Relaxed structures from a DFT study of the reaction O-H* + MoO2Cl2 → O-MoO2Cl* + HCl (first ligand exchange) on 4H-SiC(0001), with one OH on each top Si atom

They can include metastable forms and reference structures, such as a clean host or a free molecule. Learned potentials proposed many of the starting structures, and made any amorphous part.

A slab (C48Cl2H24MoO14Si48), relaxed in r2SCAN+rVV10 with the first 36 atoms held:
137
Lattice="10.6518 0 0 -5.3259 9.2248 0 0 0 30" pbc="T T F"
H 0 0 6
H 5.326 0 6
H 2.663 1.538 6
H 7.989 1.538 6
H 0 3.075 6
H 5.326 3.075 6
H -2.663 4.613 6
H 2.663 4.613 6
H 0 6.15 6
H 5.326 6.15 6
H -2.663 7.688 6
H 2.663 7.688 6
C 0 0 7.098
C 5.326 0 7.098
C 2.663 1.537 7.098
C 7.989 1.537 7.098
C 0 3.075 7.098
C 5.326 3.075 7.098
C -2.663 4.612 7.098
C 2.663 4.612 7.098
C 0 6.15 7.098
C 5.326 6.15 7.098
C -2.663 7.687 7.098
C 2.663 7.687 7.098
Si 3.551 0 7.729
Si 8.877 0 7.729
Si 0.888 1.537 7.729
Si 6.214 1.537 7.729
Si -1.775 3.075 7.729
Si 3.551 3.075 7.729
Si 0.888 4.612 7.729
Si 6.213 4.612 7.729
Si -1.775 6.15 7.729
Si 3.551 6.15 7.729
Si -4.438 7.687 7.729
Si 0.888 7.687 7.729
C 3.55 0.002 9.617
C 8.877 0.001 9.617
C 0.887 1.536 9.617
C 6.214 1.537 9.616
C -1.775 3.076 9.617
C 3.55 3.076 9.617
C 0.887 4.611 9.617
C 6.214 4.612 9.616
C 3.55 6.15 9.617
C -1.775 6.151 9.616
C -4.438 7.686 9.616
C 0.888 7.686 9.616
Si 2.663 1.54 10.248
Si 7.989 1.539 10.246
Si 0.001 3.073 10.247
Si 5.326 3.073 10.245
Si -2.663 4.614 10.244
Si 2.662 4.613 10.248
Si 0 6.148 10.246
Si 5.326 6.148 10.245
Si -2.663 7.689 10.245
Si 2.663 7.688 10.246
Si -5.326 9.223 10.246
Si 0 9.223 10.245
C 2.662 1.543 12.133
C 7.989 1.541 12.128
C 0.001 3.071 12.132
C 5.327 3.071 12.127
C -2.663 4.617 12.127
C 2.662 4.615 12.133
C 0.001 6.146 12.13
C 5.325 6.145 12.128
C -2.663 7.693 12.128
C 2.663 7.691 12.13
C 0 9.22 12.127
C 5.326 9.22 12.129
Si 1.776 0.006 12.765
Si 7.101 0.005 12.763
Si 4.439 1.532 12.763
Si 9.765 1.531 12.764
Si 1.774 3.081 12.774
Si 7.102 3.081 12.761
Si -0.888 4.607 12.763
Si 4.439 4.606 12.764
Si -3.551 6.156 12.761
Si 1.775 6.155 12.768
Si -0.888 7.682 12.763
Si 4.438 7.681 12.764
C 1.781 0.016 14.658
C 7.107 0.015 14.654
C 4.446 1.522 14.651
C 9.77 1.52 14.655
C 1.778 3.09 14.677
C 7.108 3.091 14.651
C -0.883 4.598 14.652
C 4.445 4.595 14.654
C -3.546 6.167 14.65
C 1.781 6.165 14.662
C -0.883 7.673 14.653
C 4.444 7.67 14.657
Si 2.68 1.552 15.272
Si 7.999 1.555 15.257
Si 0.004 3.059 15.272
Si 5.341 3.055 15.262
Si -2.652 4.634 15.26
Si 2.679 4.632 15.276
Si 0.009 6.133 15.265
Si 5.339 6.129 15.263
Si -2.651 7.705 15.264
Si 2.676 7.706 15.268
Si -5.313 9.205 15.264
Si 0.012 9.206 15.263
O 2.854 1.586 16.911
O 8.103 1.633 16.908
O 0.015 2.977 16.928
O 5.452 2.972 16.911
O -2.565 4.713 16.909
O 2.832 4.697 16.916
O 0.099 6.063 16.909
O 5.444 6.051 16.912
O -2.554 7.767 16.914
O 2.785 7.785 16.916
O -5.207 9.133 16.914
O 0.126 9.127 16.91
H -0.8 2.544 17.242
H 7.303 2.004 17.315
H 4.654 2.595 17.317
H 7.287 5.094 17.306
H -0.706 5.713 17.32
H 4.648 5.667 17.314
H -3.357 8.124 17.325
H 1.977 8.123 17.332
H -0.681 8.787 17.328
H 4.649 8.763 17.328
H 2.062 5.014 17.413
H 2.075 1.776 17.453
O 1.218 4.735 19.328
O 1.377 2.018 19.379
Cl -1.639 3.228 19.798
Mo 0.592 3.35 20.038
Cl 1.061 3.423 22.232

A slab (C48Cl2H24MoO14Si48), relaxed in r2SCAN+rVV10 with the first 36 atoms held:
137
Lattice="10.6518 0 0 -5.3259 9.2248 0 0 0 30" pbc="T T F"
H 0 0 6
H 5.326 0 6
H 2.663 1.538 6
H 7.989 1.538 6
H 0 3.075 6
H 5.326 3.075 6
H -2.663 4.613 6
H 2.663 4.613 6
H 0 6.15 6
H 5.326 6.15 6
H -2.663 7.688 6
H 2.663 7.688 6
C 0 0 7.098
C 5.326 0 7.098
C 2.663 1.537 7.098
C 7.989 1.537 7.098
C 0 3.075 7.098
C 5.326 3.075 7.098
C -2.663 4.612 7.098
C 2.663 4.612 7.098
C 0 6.15 7.098
C 5.326 6.15 7.098
C -2.663 7.687 7.098
C 2.663 7.687 7.098
Si 3.551 0 7.729
Si 8.877 0 7.729
Si 0.888 1.537 7.729
Si 6.214 1.537 7.729
Si -1.775 3.075 7.729
Si 3.551 3.075 7.729
Si 0.888 4.612 7.729
Si 6.213 4.612 7.729
Si -1.775 6.15 7.729
Si 3.551 6.15 7.729
Si -4.438 7.687 7.729
Si 0.888 7.687 7.729
C 3.551 0.001 9.616
C 8.876 0.001 9.616
C 0.888 1.536 9.616
C 6.213 1.537 9.617
C -1.775 3.076 9.616
C 3.551 3.076 9.617
C 0.888 4.611 9.617
C 6.213 4.611 9.617
C -1.775 6.151 9.616
C 3.551 6.151 9.617
C 0.888 7.687 9.617
C 6.213 7.685 9.617
Si 5.326 -0.001 10.246
Si 2.664 1.539 10.246
Si 7.989 1.539 10.245
Si 0 3.073 10.244
Si 5.325 3.074 10.248
Si -2.663 4.614 10.244
Si 2.664 4.614 10.247
Si 0 6.149 10.245
Si 5.325 6.147 10.247
Si -2.663 7.689 10.245
Si 2.663 7.689 10.246
Si 5.326 9.223 10.245
C 2.664 1.541 12.129
C 7.988 1.542 12.128
C 0 3.07 12.126
C 5.325 3.072 12.133
C -2.662 4.616 12.126
C 2.664 4.617 12.131
C 0.001 6.146 12.127
C 5.325 6.144 12.132
C -2.663 7.691 12.127
C 2.663 7.692 12.129
C 0 9.222 12.129
C 5.326 9.22 12.128
Si 1.775 0.005 12.762
Si 7.101 0.007 12.764
Si 4.439 1.532 12.767
Si 9.764 1.531 12.761
Si 1.775 3.08 12.762
Si 7.102 3.082 12.763
Si -0.887 4.606 12.76
Si 4.437 4.607 12.774
Si -3.549 6.155 12.762
Si 1.776 6.156 12.763
Si -0.888 7.682 12.762
Si 4.439 7.681 12.765
C 1.78 0.015 14.653
C 7.107 0.017 14.656
C 4.444 1.523 14.661
C 9.769 1.521 14.65
C 1.779 3.089 14.652
C 7.108 3.093 14.653
C -0.881 4.596 14.65
C 4.441 4.598 14.676
C -3.543 6.165 14.651
C 1.781 6.167 14.654
C -0.882 7.673 14.653
C 4.444 7.671 14.657
Si 2.673 1.555 15.264
Si 8.002 1.558 15.262
Si 0.011 3.055 15.26
Si 5.342 3.056 15.274
Si -2.648 4.632 15.261
Si 2.667 4.628 15.27
Si 0.01 6.133 15.255
Si 5.343 6.136 15.271
Si -2.65 7.706 15.262
Si 2.676 7.707 15.263
Si -5.314 9.208 15.263
Si 0.013 9.207 15.267
O 2.764 1.624 16.908
O 8.106 1.636 16.911
O 0.096 2.977 16.909
O 5.495 2.991 16.915
O -2.537 4.715 16.91
O 2.675 4.708 16.927
O 0.113 6.056 16.906
O 5.519 6.104 16.909
O -2.536 7.786 16.91
O 2.782 7.777 16.913
O -5.217 9.147 16.913
O 0.122 9.128 16.914
H 1.858 5.14 17.238
H 1.96 1.973 17.322
H 7.308 2.018 17.313
H -0.706 2.599 17.304
H 7.316 5.088 17.316
H -0.687 5.686 17.313
H -3.343 8.126 17.327
H 1.984 8.142 17.327
H -0.687 8.792 17.331
H 4.63 8.795 17.325
H 4.723 2.677 17.411
H 4.739 5.926 17.455
O 3.876 2.972 19.334
O 4.034 5.69 19.358
Cl 1.02 4.482 19.796
Mo 3.251 4.365 20.031
Cl 3.729 4.316 22.225

A slab (C48Cl2H24MoO14Si48), relaxed in r2SCAN+rVV10 with the first 36 atoms held:
137
Lattice="10.6518 0 0 -5.3259 9.2248 0 0 0 30" pbc="T T F"
H 0 0 6
H 5.326 0 6
H 2.663 1.538 6
H 7.989 1.538 6
H 0 3.075 6
H 5.326 3.075 6
H -2.663 4.613 6
H 2.663 4.613 6
H 0 6.15 6
H 5.326 6.15 6
H -2.663 7.688 6
H 2.663 7.688 6
C 0 0 7.098
C 5.326 0 7.098
C 2.663 1.537 7.098
C 7.989 1.537 7.098
C 0 3.075 7.098
C 5.326 3.075 7.098
C -2.663 4.612 7.098
C 2.663 4.612 7.098
C 0 6.15 7.098
C 5.326 6.15 7.098
C -2.663 7.687 7.098
C 2.663 7.687 7.098
Si 3.551 0 7.729
Si 8.877 0 7.729
Si 0.888 1.537 7.729
Si 6.214 1.537 7.729
Si -1.775 3.075 7.729
Si 3.551 3.075 7.729
Si 0.888 4.612 7.729
Si 6.213 4.612 7.729
Si -1.775 6.15 7.729
Si 3.551 6.15 7.729
Si -4.438 7.687 7.729
Si 0.888 7.687 7.729
C 3.55 0.002 9.617
C 8.877 0.001 9.617
C 0.888 1.536 9.617
C 6.214 1.537 9.616
C -1.775 3.076 9.616
C 3.55 3.076 9.617
C 0.888 4.611 9.617
C 6.214 4.612 9.616
C -1.775 6.152 9.617
C 3.551 6.151 9.616
C -4.438 7.686 9.617
C 0.888 7.686 9.616
Si 2.662 1.539 10.247
Si 7.989 1.539 10.245
Si 0 3.074 10.246
Si 5.326 3.074 10.245
Si -2.663 4.615 10.245
Si 2.663 4.613 10.246
Si 0 6.149 10.245
Si 5.326 6.148 10.245
Si -2.663 7.69 10.247
Si 2.663 7.689 10.245
Si -5.325 9.223 10.247
Si 0 9.223 10.245
C 2.662 1.541 12.132
C 7.989 1.542 12.127
C 0.001 3.071 12.13
C 5.325 3.071 12.126
C -2.663 4.618 12.126
C 2.663 4.616 12.13
C 0.001 6.146 12.128
C 5.326 6.146 12.128
C -2.663 7.693 12.131
C 2.664 7.691 12.128
C 0.001 9.221 12.126
C 5.327 9.221 12.13
Si 1.774 0.007 12.77
Si 7.102 0.006 12.76
Si 4.439 1.531 12.762
Si 9.765 1.531 12.764
Si 1.776 3.081 12.768
Si 7.101 3.082 12.759
Si -0.888 4.607 12.763
Si 4.438 4.606 12.763
Si -3.551 6.156 12.762
Si 1.776 6.156 12.764
Si -0.886 7.682 12.762
Si 4.439 7.681 12.764
C 7.106 3.093 14.647
C 1.779 0.017 14.669
C 7.108 0.016 14.65
C 4.446 1.521 14.651
C 9.769 1.521 14.655
C 1.781 3.09 14.663
C -0.883 4.597 14.653
C 4.444 4.595 14.654
C -3.545 6.166 14.653
C 1.781 6.166 14.657
C -0.88 7.672 14.653
C 4.445 7.67 14.656
Si 2.68 1.558 15.272
Si 7.998 1.559 15.256
Si 0.009 3.057 15.268
Si 5.339 3.055 15.261
Si -2.651 4.63 15.261
Si 2.676 4.631 15.268
Si 0.012 6.13 15.265
Si 5.339 6.129 15.261
Si -2.647 7.703 15.262
Si 2.675 7.707 15.26
Si 0.015 9.206 15.262
Si 5.334 9.207 15.272
O 2.839 1.615 16.912
O 8.084 1.642 16.903
O 0.098 2.988 16.912
O 5.446 2.98 16.909
O -2.554 4.698 16.911
O 2.793 4.707 16.915
O 0.118 6.053 16.912
O 5.445 6.054 16.912
O -2.518 7.754 16.908
O 2.787 7.791 16.911
O 0.129 9.127 16.91
O 5.38 9.115 16.931
H 7.283 2.018 17.302
H -0.708 2.638 17.324
H 4.649 2.604 17.317
H 1.985 5.03 17.342
H 7.291 5.05 17.319
H -0.682 5.696 17.326
H 4.648 5.682 17.324
H 1.99 8.159 17.324
H 4.559 8.709 17.265
H -0.674 8.778 17.327
H 2.07 1.909 17.423
H -3.331 8.016 17.364
O 1.37 1.66 19.386
Cl 8.963 0.645 19.82
Cl -4.003 7.652 19.843
Mo 0.513 0.491 20.237
O 0.752 0.83 21.858

A slab (C48Cl2H24MoO14Si48), relaxed in r2SCAN+rVV10 with the first 36 atoms held:
137
Lattice="10.6518 0 0 -5.3259 9.2248 0 0 0 30" pbc="T T F"
H 0 0 6
H 5.326 0 6
H 2.663 1.538 6
H 7.989 1.538 6
H 0 3.075 6
H 5.326 3.075 6
H -2.663 4.613 6
H 2.663 4.613 6
H 0 6.15 6
H 5.326 6.15 6
H -2.663 7.688 6
H 2.663 7.688 6
C 0 0 7.098
C 5.326 0 7.098
C 2.663 1.537 7.098
C 7.989 1.537 7.098
C 0 3.075 7.098
C 5.326 3.075 7.098
C -2.663 4.612 7.098
C 2.663 4.612 7.098
C 0 6.15 7.098
C 5.326 6.15 7.098
C -2.663 7.687 7.098
C 2.663 7.687 7.098
Si 3.551 0 7.729
Si 8.876 0 7.729
Si 0.888 1.537 7.729
Si 6.214 1.537 7.729
Si -1.775 3.075 7.729
Si 3.551 3.075 7.729
Si 0.888 4.612 7.729
Si 6.214 4.612 7.729
Si -1.775 6.15 7.729
Si 3.551 6.15 7.729
Si -4.438 7.687 7.729
Si 0.888 7.687 7.729
C 3.551 0.001 9.617
C 8.877 0.001 9.617
C 0.888 1.536 9.617
C 6.214 1.537 9.616
C -1.775 3.076 9.617
C 3.551 3.075 9.617
C 0.888 4.611 9.616
C 6.213 4.611 9.617
C -1.776 6.151 9.617
C 3.551 6.151 9.617
C -4.438 7.686 9.617
C 0.888 7.686 9.616
Si 2.663 1.538 10.248
Si 7.989 1.539 10.246
Si 0 3.074 10.246
Si 5.326 3.073 10.246
Si -2.663 4.614 10.246
Si 2.663 4.613 10.246
Si 0 6.148 10.245
Si 5.326 6.148 10.247
Si -2.663 7.689 10.247
Si 2.663 7.689 10.246
Si -5.325 9.223 10.247
Si 0.001 9.223 10.245
C 2.662 1.54 12.132
C 7.989 1.542 12.128
C 0 3.071 12.129
C 5.326 3.071 12.129
C -2.663 4.617 12.129
C 2.664 4.616 12.129
C 0 6.145 12.127
C 5.326 6.145 12.13
C -2.663 7.692 12.132
C 2.664 7.691 12.129
C 0.001 9.221 12.127
C 5.327 9.22 12.131
Si 1.774 0.005 12.772
Si 7.102 0.007 12.762
Si 4.439 1.53 12.764
Si 9.764 1.532 12.764
Si 1.776 3.081 12.765
Si 7.101 3.081 12.763
Si -0.888 4.607 12.763
Si 4.438 4.606 12.765
Si -3.55 6.156 12.766
Si 1.775 6.155 12.762
Si -0.886 7.681 12.762
Si 4.439 7.681 12.765
C -0.88 7.671 14.65
C 1.779 0.014 14.672
C 7.108 0.017 14.652
C 4.445 1.52 14.654
C 9.769 1.522 14.653
C 1.781 3.09 14.657
C 7.106 3.091 14.654
C -0.883 4.597 14.654
C 4.444 4.596 14.658
C -3.545 6.165 14.658
C 1.781 6.164 14.652
C 4.444 7.671 14.657
Si 2.678 1.556 15.267
Si 8.001 1.557 15.263
Si 0.011 3.057 15.261
Si 5.339 3.055 15.264
Si -2.651 4.63 15.266
Si 2.675 4.631 15.266
Si 0.013 6.132 15.262
Si 5.338 6.131 15.265
Si -2.646 7.701 15.269
Si 2.673 7.704 15.256
Si 0.014 9.204 15.262
Si 5.333 9.209 15.274
O 2.795 1.634 16.914
O 8.098 1.631 16.913
O 0.108 2.984 16.908
O 5.442 2.978 16.913
O -2.548 4.692 16.915
O 2.773 4.708 16.915
O 0.128 6.056 16.91
O 5.447 6.062 16.915
O -2.471 7.741 16.907
O 2.771 7.776 16.906
O 0.119 9.126 16.91
O 5.367 9.14 16.929
H 2.01 2.012 17.34
H 7.297 1.998 17.319
H -0.698 2.633 17.319
H 4.645 2.606 17.322
H 7.302 5.041 17.333
H 1.972 5.078 17.32
H -0.682 5.729 17.331
H 4.648 5.707 17.334
H 1.971 8.143 17.314
H -0.676 8.746 17.318
H 4.549 8.738 17.272
H -3.251 7.931 17.448
O -3.796 8.084 19.438
Cl 3.735 8.928 19.842
Cl 1.302 2.09 19.856
Mo -4.728 9.216 20.261
O -4.487 8.914 21.888

A slab (C48ClH23MoO14Si48), relaxed in r2SCAN+rVV10 with the first 36 atoms held:
135
Lattice="10.6518 0 0 -5.3259 9.2248 0 0 0 30" pbc="T T F"
H 0 0 6
H 5.326 0 6
H 2.663 1.538 6
H 7.989 1.538 6
H 0 3.075 6
H 5.326 3.075 6
H -2.663 4.613 6
H 2.663 4.613 6
H 0 6.15 6
H 5.326 6.15 6
H -2.663 7.688 6
H 2.663 7.688 6
C 0 0 7.098
C 5.326 0 7.098
C 2.663 1.537 7.098
C 7.989 1.537 7.098
C 0 3.075 7.098
C 5.326 3.075 7.098
C -2.663 4.612 7.098
C 2.663 4.612 7.098
C 0 6.15 7.098
C 5.326 6.15 7.098
C -2.663 7.687 7.098
C 2.663 7.687 7.098
Si 3.551 0 7.729
Si 8.877 0 7.729
Si 0.888 1.537 7.729
Si 6.214 1.537 7.729
Si -1.775 3.075 7.729
Si 3.551 3.075 7.729
Si 0.888 4.612 7.729
Si 6.213 4.612 7.729
Si -1.775 6.15 7.729
Si 3.551 6.15 7.729
Si -4.438 7.687 7.729
Si 0.888 7.687 7.729
C 3.55 0 9.618
C 0.889 1.539 9.616
C 6.212 1.539 9.615
C -1.775 3.074 9.616
C 3.551 3.074 9.618
C 0.889 4.615 9.616
C 6.214 4.613 9.617
C -1.775 6.149 9.617
C 3.55 6.148 9.618
C -4.438 7.687 9.616
C 0.887 7.689 9.616
C 3.551 9.223 9.616
Si 0.002 0 10.243
Si 5.325 0.001 10.247
Si 2.663 1.537 10.248
Si 7.986 1.536 10.241
Si 0.002 3.078 10.242
Si 5.326 3.077 10.248
Si -2.663 4.611 10.246
Si 2.663 4.61 10.25
Si 5.326 6.15 10.246
Si 0 6.152 10.246
Si -2.663 7.686 10.247
Si 2.663 7.686 10.245
C 0.003 0.002 12.123
C 5.325 0.003 12.13
C 2.664 1.536 12.133
C 7.985 1.533 12.12
C 0.003 3.08 12.124
C 5.327 3.08 12.133
C 2.663 4.607 12.136
C 7.989 4.609 12.13
C 0 6.155 12.129
C 5.325 6.152 12.129
C -2.662 7.685 12.131
C 2.662 7.683 12.127
Si -0.891 1.542 12.738
Si 4.439 1.543 12.769
Si 1.775 3.068 12.774
Si 7.102 3.069 12.765
Si -0.886 4.618 12.759
Si 4.439 4.618 12.773
Si 1.775 6.144 12.766
Si 7.1 6.147 12.765
Si -0.888 7.693 12.768
Si 4.438 7.691 12.76
Si -3.547 9.222 12.768
Si 1.775 9.219 12.76
C -0.89 1.55 14.613
C 4.442 7.702 14.648
C 4.444 1.552 14.656
C 1.771 3.059 14.682
C 7.111 3.057 14.662
C -0.882 4.626 14.651
C 4.443 4.627 14.668
C 1.779 6.136 14.656
C 7.103 6.139 14.654
C -0.882 7.702 14.663
C -3.543 9.216 14.663
C 1.782 9.21 14.652
Si 0 0.024 15.237
Si 8.009 1.513 15.245
Si -0.013 3.076 15.236
Si 5.341 0.02 15.268
Si 2.681 1.521 15.294
Si 5.34 3.09 15.275
Si -2.655 4.603 15.258
Si 2.673 4.601 15.28
Si 0.012 6.165 15.264
Si 5.337 6.175 15.275
Si -2.654 7.673 15.276
Si 2.676 7.67 15.267
O 5.478 0.087 16.912
O -0.013 0.175 16.853
O 8.147 1.425 16.915
O 2.903 1.491 16.92
O -0.077 3.043 16.916
O 5.495 3.154 16.916
O -2.504 4.57 16.897
O 2.81 4.562 16.922
O 0.121 6.173 16.914
O 5.461 6.282 16.916
O -2.534 7.607 16.918
O 2.799 7.61 16.905
H -0.726 3.682 17.274
H 4.68 0.42 17.351
H 7.316 1.175 17.356
H 4.69 3.414 17.385
H 7.396 4.217 17.395
H 2.002 4.407 17.427
H -0.681 6.488 17.359
H 4.661 6.609 17.357
H -3.329 7.269 17.358
H 1.998 7.342 17.376
H 2.19 1.403 17.576
Mo -0.56 1.113 18.421
O 0.993 1.348 19.064
O 4.091 9.087 19.312
Cl 8.963 2.875 19.457

A slab (C48ClH23MoO14Si48), relaxed in r2SCAN+rVV10 with the first 36 atoms held:
135
Lattice="10.6518 0 0 -5.3259 9.2248 0 0 0 30" pbc="T T F"
H 0 0 6
H 5.326 0 6
H 2.663 1.538 6
H 7.989 1.538 6
H 0 3.075 6
H 5.326 3.075 6
H -2.663 4.613 6
H 2.663 4.613 6
H 0 6.15 6
H 5.326 6.15 6
H -2.663 7.688 6
H 2.663 7.688 6
C 0 0 7.098
C 5.326 0 7.098
C 2.663 1.537 7.098
C 7.989 1.537 7.098
C 0 3.075 7.098
C 5.326 3.075 7.098
C -2.663 4.612 7.098
C 2.663 4.612 7.098
C 0 6.15 7.098
C 5.326 6.15 7.098
C -2.663 7.687 7.098
C 2.663 7.687 7.098
Si 3.551 0 7.729
Si 8.876 0 7.729
Si 0.888 1.537 7.729
Si 6.214 1.537 7.729
Si -1.775 3.075 7.729
Si 3.551 3.075 7.729
Si 0.888 4.612 7.729
Si 6.214 4.612 7.729
Si -1.775 6.15 7.729
Si 3.551 6.15 7.729
Si -4.438 7.687 7.729
Si 0.888 7.687 7.729
C 3.55 0 9.617
C 8.877 0.001 9.617
C 0.888 1.537 9.617
C 6.213 1.537 9.616
C -1.775 3.076 9.616
C 3.551 3.075 9.618
C 0.889 4.613 9.616
C 6.215 4.611 9.617
C -1.775 6.151 9.618
C 3.552 6.15 9.616
C -4.438 7.687 9.617
C 0.888 7.686 9.616
Si 0.001 -0.001 10.246
Si 2.662 1.537 10.248
Si 7.989 1.539 10.244
Si 0.001 3.076 10.245
Si 5.327 3.074 10.248
Si -2.662 4.612 10.248
Si 2.664 4.614 10.248
Si 0.001 6.149 10.247
Si 5.327 6.148 10.246
Si -2.664 7.689 10.247
Si 2.663 7.687 10.244
Si 0 9.224 10.245
C 2.662 1.538 12.131
C 7.989 1.54 12.126
C 0.003 3.076 12.126
C 5.327 3.073 12.132
C -2.661 4.613 12.132
C 2.665 4.616 12.132
C 0.001 6.148 12.131
C 5.328 6.146 12.128
C -2.665 7.691 12.13
C 2.663 7.689 12.126
C -0.001 9.222 12.128
C 5.326 9.223 12.13
Si 1.773 0.003 12.773
Si 7.101 0.002 12.757
Si -0.887 1.541 12.756
Si 4.437 1.535 12.764
Si 1.778 3.079 12.765
Si 7.103 3.076 12.767
Si -0.886 4.609 12.768
Si 4.441 4.609 12.77
Si -3.549 6.152 12.765
Si 1.777 6.154 12.766
Si -0.89 7.684 12.763
Si 4.438 7.681 12.758
C 7.106 0.006 14.649
C -0.884 1.542 14.642
C 4.442 7.673 14.647
C 1.771 0.007 14.674
C 4.44 1.528 14.65
C 1.785 3.087 14.651
C 7.11 3.077 14.666
C -0.878 4.606 14.663
C 4.449 4.602 14.665
C -3.543 6.153 14.653
C 1.783 6.162 14.663
C -0.888 7.678 14.651
Si 8.006 1.54 15.247
Si 2.674 1.551 15.274
Si 0.021 3.07 15.269
Si 5.339 3.057 15.274
Si -2.646 4.62 15.273
Si 2.68 4.623 15.274
Si 0.012 6.145 15.269
Si 5.345 6.138 15.268
Si -2.655 7.691 15.272
Si 2.68 7.7 15.25
Si 0.003 9.214 15.255
Si 5.313 9.221 15.253
O 8.131 1.509 16.919
O 2.803 1.609 16.917
O 0.22 3.035 16.903
O 5.481 2.998 16.915
O -2.518 4.636 16.916
O 2.806 4.681 16.915
O 0.161 6.124 16.913
O 5.525 6.127 16.906
O -2.511 7.699 16.915
O 2.783 7.777 16.927
O 0.122 9.175 16.89
O 5.213 9.207 16.875
H 7.3 1.719 17.381
H 2.005 1.923 17.368
H 4.67 2.739 17.377
H 1.971 4.843 17.375
H 7.302 4.802 17.382
H -0.668 5.996 17.394
H 4.733 5.99 17.444
H -3.336 7.654 17.416
H 1.913 7.774 17.367
H -0.691 8.977 17.375
H -0.534 2.888 17.489
Mo 4.102 9.222 18.436
O -0.611 1.38 19.186
O 4.773 7.919 19.264
Cl 1.986 9.213 19.43

A slab (C48ClH23MoO14Si48), relaxed in r2SCAN+rVV10 with the first 36 atoms held:
135
Lattice="10.6518 0 0 -5.3259 9.2248 0 0 0 30" pbc="T T F"
H 0 0 6
H 5.326 0 6
H 2.663 1.538 6
H 7.989 1.538 6
H 0 3.075 6
H 5.326 3.075 6
H -2.663 4.613 6
H 2.663 4.613 6
H 0 6.15 6
H 5.326 6.15 6
H -2.663 7.688 6
H 2.663 7.688 6
C 0 0 7.098
C 5.326 0 7.098
C 2.663 1.537 7.098
C 7.989 1.537 7.098
C 0 3.075 7.098
C 5.326 3.075 7.098
C -2.663 4.612 7.098
C 2.663 4.612 7.098
C 0 6.15 7.098
C 5.326 6.15 7.098
C -2.663 7.687 7.098
C 2.663 7.687 7.098
Si 3.551 0 7.729
Si 8.877 0 7.729
Si 0.888 1.537 7.729
Si 6.214 1.537 7.729
Si -1.775 3.075 7.729
Si 3.551 3.075 7.729
Si 0.888 4.612 7.729
Si 6.213 4.612 7.729
Si -1.775 6.15 7.729
Si 3.551 6.15 7.729
Si -4.438 7.687 7.729
Si 0.888 7.687 7.729
C 3.551 0 9.617
C 8.876 -0.001 9.617
C 0.888 1.537 9.615
C 6.212 1.538 9.616
C -1.775 3.074 9.616
C 3.55 3.075 9.617
C 0.888 4.615 9.616
C 6.213 4.613 9.616
C -1.776 6.15 9.617
C 3.551 6.149 9.617
C -4.437 7.687 9.616
C 0.889 7.688 9.618
Si 5.326 -0.001 10.248
Si 2.663 1.537 10.245
Si 7.985 1.537 10.242
Si 0.002 3.077 10.241
Si 5.325 3.076 10.247
Si 2.663 4.613 10.248
Si 7.988 4.611 10.245
Si -0.001 6.151 10.248
Si 5.326 6.15 10.247
Si -2.662 7.688 10.247
Si 2.664 7.686 10.248
Si -5.325 9.223 10.244
C 0 0 12.128
C 5.327 -0.001 12.132
C 2.664 1.536 12.128
C 7.983 1.535 12.125
C 0.004 3.078 12.121
C 5.325 3.078 12.13
C 2.662 4.613 12.132
C 7.988 4.609 12.127
C -0.002 6.152 12.132
C 5.327 6.151 12.13
C -2.662 7.689 12.131
C 2.665 7.684 12.133
Si -0.891 1.543 12.737
Si 1.777 0.001 12.766
Si 4.439 1.539 12.763
Si 1.781 3.073 12.763
Si 7.098 3.073 12.765
Si -0.889 4.613 12.758
Si 4.437 4.616 12.769
Si -3.549 6.149 12.762
Si 1.772 6.149 12.772
Si -0.888 7.69 12.774
Si 4.441 7.687 12.77
Si 1.776 9.217 12.765
C 4.441 1.541 14.646
C -0.895 1.55 14.618
C -0.889 4.609 14.646
C -3.544 6.145 14.643
C 1.776 0.001 14.664
C 1.78 3.067 14.663
C 7.099 3.066 14.666
C 4.434 4.62 14.658
C 1.767 6.149 14.661
C -0.886 7.696 14.672
C 4.446 7.693 14.67
C 1.783 9.21 14.662
Si -0.005 0.024 15.235
Si 7.994 1.524 15.226
Si -0.003 3.072 15.215
Si 5.338 0.011 15.275
Si 2.68 1.532 15.277
Si 5.322 3.081 15.271
Si 2.655 4.616 15.28
Si 7.985 4.613 15.272
Si -0.006 6.148 15.284
Si 5.337 6.154 15.275
Si -2.66 7.68 15.272
Si 2.67 7.667 15.294
O 5.464 0.091 16.915
O -0.056 0.187 16.858
O 2.901 1.536 16.913
O 8.11 1.455 16.904
O -0.062 2.965 16.895
O 5.394 3.117 16.918
O 2.581 4.565 16.92
O 7.895 4.734 16.901
O 0.001 6.046 16.923
O 5.375 6.233 16.921
O 2.628 7.479 16.919
O -2.553 7.663 16.917
H 7.258 1.278 17.342
H 2.594 5.446 17.33
H 5.739 5.436 17.335
H 4.638 0.322 17.364
H 4.542 2.964 17.351
H 0.186 3.787 17.355
H -0.765 6.451 17.355
H -3.346 7.347 17.373
H 2.167 1.502 17.546
H 8.158 4.013 17.494
H 3.152 8.005 17.537
Mo -0.644 1.18 18.376
O 0.853 1.331 19.148
O 3.846 9.169 19.169
Cl -1.737 3.012 19.37
